Relaxed structures: Fm-3m Ag(100) on Pm-3m SrTiO3(100)

2 cells of Ag(100) on 1 of SrTiO3(100), with [010] along [010]; the film is strained by −4.4% and −4.4% in the plane and +5.7% along its normal. The learned potential PET-MAD placed the film on the substrate, for up to three pairs of terminations. DFT then relaxed up to 6 Å on each side of the interface, with the rest of the substrate held and the rest of the film rigid, and the same atoms of each slab alone.

The strained slab of Fm-3m Ag(100) alone (Ag12), relaxed in r2SCAN+rVV10:
12
Lattice="3.902 0 0 0 3.902 0 0 0 24" pbc="T T F"
Ag 1.959 0.014 6.64
Ag 0.008 1.965 6.64
Ag 0.009 0.014 8.759
Ag 1.96 1.965 8.761
Ag 1.96 0.013 10.927
Ag 0.009 1.964 10.927
Ag 0.016 0.015 13.08
Ag 1.967 1.966 13.08
Ag 1.958 0.007 15.24
Ag 0.007 1.958 15.24
Ag 0.007 0.007 17.378
Ag 1.959 1.958 17.378

The interface (Ag12O15Sr5Ti5), relaxed in r2SCAN+rVV10:
37
Lattice="3.902 0 0 0 3.902 0 0 0 44.8" pbc="T T F"
O 1.989 0.035 6.888
O 0.046 1.979 6.894
Ti 1.89 1.905 6.982
Sr 3.867 3.886 8.722
O 1.97 1.957 8.822
O 1.979 0.001 10.773
Ti 1.908 1.948 10.79
O 0.022 1.952 10.773
Sr 0 0 12.712
O 1.951 1.951 12.712
O 1.951 0 14.663
O 0 1.951 14.663
Ti 1.951 1.951 14.663
Sr 0 0 16.614
O 1.951 1.951 16.614
O 1.951 0 18.565
O 0 1.951 18.565
Ti 1.951 1.951 18.565
O 1.952 1.952 20.509
Sr 3.901 3.901 20.474
O 1.951 0.001 22.458
Ti 1.949 1.949 22.497
O 0.001 1.952 22.458
Sr 3.9 3.9 24.22
O 1.952 1.952 24.42
Ag 1.952 1.956 26.874
Ag 0.002 0.005 27.293
Ag 1.953 0.005 29.272
Ag 0.002 1.956 29.272
Ag 1.953 1.957 31.427
Ag 0.002 0.006 31.456
Ag 1.955 0.007 33.604
Ag 0.004 1.958 33.604
Ag 1.946 1.95 35.764
Ag 3.897 3.901 35.764
Ag 1.947 0 37.902
Ag 3.898 1.951 37.902
